Relaxed point defects in PbCa3O4 (I4/mmm)

Each is one defect in a periodic cell, named by the atoms that it adds and removes. Nearby atoms may have rearranged, and its site needn't be the most stable one. Unless it was free, the lattice is the bulk crystal's, which may come from another functional.

Pb in place of one O atom (Ca24O31Pb9, charge +1, atomic moments summing to 0.6 μB), loosely relaxed in r2SCAN:
64
Lattice="-9.8413 0 0 0 -9.8413 0 -4.9207 -4.9207 9.8316" pbc="T T T"
O -7.399 -9.849 0.019
O -4.979 -7.68 0.033
Ca -7.12 -7.353 0.032
O -2.507 -4.888 0.016
O -7.443 -4.826 0.025
O -9.829 -2.499 0.042
Ca -7.305 -2.457 -0.001
O -2.448 -0.026 0.023
Pb -9.79 -4.722 0.145
Pb -9.823 -0.249 0.16
O -2.427 -2.451 2.316
O -7.391 -2.437 2.304
Ca -2.464 -9.787 2.444
O -7.329 -7.351 2.386
O -2.524 -7.359 2.359
Ca -4.931 -2.465 2.411
Ca -7.36 -9.812 2.472
O -4.915 -9.824 2.548
Ca -4.933 -7.395 2.506
Ca -7.358 -4.905 2.487
O -4.914 -4.921 2.537
Ca -2.466 -4.941 2.453
O -9.827 -9.907 2.616
O -9.817 -4.849 2.614
Ca -9.812 -2.461 2.577
Ca -9.795 -7.364 2.765
O -4.94 -2.463 4.681
Ca -4.919 -9.795 4.842
Ca -4.917 -4.944 4.843
Pb -2.417 -2.443 4.781
O -9.858 -12.296 4.918
Pb -7.411 -12.28 4.908
O -12.284 -9.788 4.885
O -7.374 -9.79 4.908
O -4.949 -7.38 4.878
O -12.284 -4.866 4.882
O -7.372 -4.867 4.908
Ca -9.835 -9.835 4.961
O -9.871 -7.375 5.023
Pb -7.364 -7.359 4.986
Pb -2.481 -7.358 4.952
Ca -9.836 -4.899 4.967
Ca -4.765 -12.276 6.886
O -4.887 -9.791 7.135
O -4.89 -4.946 7.13
O -9.853 -9.803 7.247
Ca -9.9 -12.316 7.299
Ca -4.914 -7.372 7.291
O -9.862 -4.91 7.252
O -7.586 -12.279 7.443
Ca -7.318 -9.877 7.39
Ca -12.332 -9.822 7.365
Ca -9.831 -7.379 7.369
Ca -12.338 -4.891 7.387
Ca -7.31 -4.848 7.402
O -12.27 -12.266 7.488
O -12.318 -7.361 7.531
O -7.342 -7.369 7.538
Pb -5.019 -12.331 9.652
Ca -7.772 -12.267 9.823
Pb -9.848 -9.843 9.789
O -9.838 -7.614 9.815
Ca -7.439 -7.394 9.828
Pb -9.845 -5.033 9.805

Pb in place of one O atom (Ca24O31Pb9, charge -1, atomic moments summing to 0.7 μB), loosely relaxed in r2SCAN:
64
Lattice="-9.8413 0 0 0 -9.8413 0 -4.9207 -4.9207 9.8316" pbc="T T T"
Pb -4.922 -4.922 0.072
Ca -7.053 -9.865 2.249
O -2.576 -7.263 2.189
O -7.255 -7.242 2.185
O -7.24 -2.567 2.188
O -2.564 -2.586 2.185
Ca -2.766 -9.83 2.26
Ca -9.836 -7.057 2.255
Ca -9.873 -2.772 2.254
Ca -4.921 -7.324 2.487
Ca -7.318 -4.908 2.489
Ca -2.521 -4.925 2.49
Ca -4.906 -2.527 2.49
Pb -9.805 -9.859 2.644
O -4.912 -4.924 2.684
O -4.912 -9.845 2.789
O -9.836 -4.913 2.79
Pb -12.232 -12.233 4.828
Pb -7.463 -12.225 4.815
Pb -12.232 -7.452 4.829
Pb -7.461 -7.466 4.803
O -4.942 -12.302 4.949
O -4.933 -7.385 4.947
O -12.301 -4.922 4.95
O -7.384 -4.928 4.946
Ca -4.93 -4.923 4.924
Ca -4.918 -9.843 5.031
Ca -9.84 -4.922 5.031
O -9.863 -12.369 5.203
O -7.306 -9.851 5.198
O -12.359 -9.84 5.2
O -9.856 -7.318 5.195
Ca -9.86 -9.843 5.311
O -4.922 -4.919 7.177
Ca -4.927 -12.331 7.306
Ca -4.926 -7.35 7.302
Ca -12.332 -4.924 7.308
Ca -7.352 -4.925 7.3
O -12.31 -12.309 7.448
O -7.38 -12.309 7.45
O -4.922 -9.842 7.389
O -12.31 -7.377 7.446
O -7.378 -7.379 7.445
O -9.839 -4.92 7.389
Ca -9.842 -12.318 7.457
Ca -12.323 -9.845 7.457
O -9.843 -9.841 7.494
Ca -7.367 -9.844 7.452
Ca -9.839 -7.363 7.451
O -4.92 -12.263 9.682
Pb -4.923 -9.841 9.723
O -4.924 -7.418 9.681
O -12.254 -4.923 9.681
Pb -9.834 -4.923 9.723
O -7.41 -4.923 9.681
Pb -4.918 -4.92 9.695
Ca -12.3 -12.303 9.768
O -9.841 -12.318 9.791
Ca -7.381 -12.3 9.767
O -12.324 -9.836 9.79
O -7.379 -9.843 9.789
Ca -12.299 -7.384 9.767
O -9.836 -7.373 9.787
Ca -7.383 -7.384 9.762

Pb in place of one O atom (Ca24O31Pb9, charge -3, atomic moments summing to 0.6 μB), loosely relaxed in r2SCAN:
64
Lattice="-9.8413 0 0 0 -9.8413 0 -4.9207 -4.9207 9.8316" pbc="T T T"
Pb -4.97 -4.872 0.044
O -7.637 -5.033 0.076
Ca -7.444 -2.4 0.122
O -4.81 -2.207 0.075
O -2.496 -7.344 1.955
Ca -2.624 -9.707 2.203
O -7.102 -7.37 2.203
Ca -9.978 -7.222 2.202
O -2.473 -2.739 2.203
Ca -6.947 -9.733 2.319
Ca -9.951 -2.9 2.318
O -7.091 -2.749 2.289
Ca -4.821 -7.339 2.457
Ca -7.321 -5.016 2.482
Ca -2.504 -5.019 2.455
Ca -4.826 -2.521 2.482
O -4.813 -5.03 2.59
Pb -9.672 -9.993 2.705
O -4.77 -9.907 2.752
O -9.775 -5.077 2.752
Pb -7.527 -12.155 4.72
Pb -12.192 -12.18 4.767
Pb -7.504 -7.493 4.767
Ca -4.958 -4.884 4.838
O -5.204 -7.419 4.865
O -7.383 -4.861 4.888
O -12.265 -4.637 4.862
O -4.983 -2.46 4.888
Ca -4.854 -9.842 5.025
Pb -2.581 -7.26 4.983
Ca -9.841 -4.988 5.025
O -7.145 -9.755 5.149
O -9.93 -2.697 5.15
Ca -10.134 -9.552 5.316
O -12.405 -9.573 5.377
O -10.109 -7.28 5.375
O -4.964 -4.876 6.996
Ca -4.92 -12.368 7.243
Ca -7.314 -4.922 7.242
Ca -4.91 -7.316 7.32
Ca -12.365 -4.934 7.321
Ca -9.87 -12.292 7.375
O -7.391 -12.293 7.374
O -9.829 -9.854 7.447
Ca -7.391 -9.814 7.375
O -4.93 -9.85 7.394
O -9.834 -4.914 7.393
O -12.314 -12.317 7.46
O -7.366 -7.368 7.458
Ca -12.37 -9.802 7.585
Ca -9.883 -7.315 7.584
O -12.237 -7.448 7.778
O -4.903 -12.425 9.647
Ca -7.395 -12.289 9.62
O -7.265 -4.938 9.647
Pb -9.752 -14.675 9.734
O -9.86 -12.08 9.727
Pb -5.012 -9.935 9.735
O -7.605 -9.821 9.727
Pb -14.678 -5.009 9.734
O -12.062 -14.732 9.792
Ca -12.308 -12.335 9.773
O -4.952 -7.627 9.793
Ca -7.351 -7.375 9.773
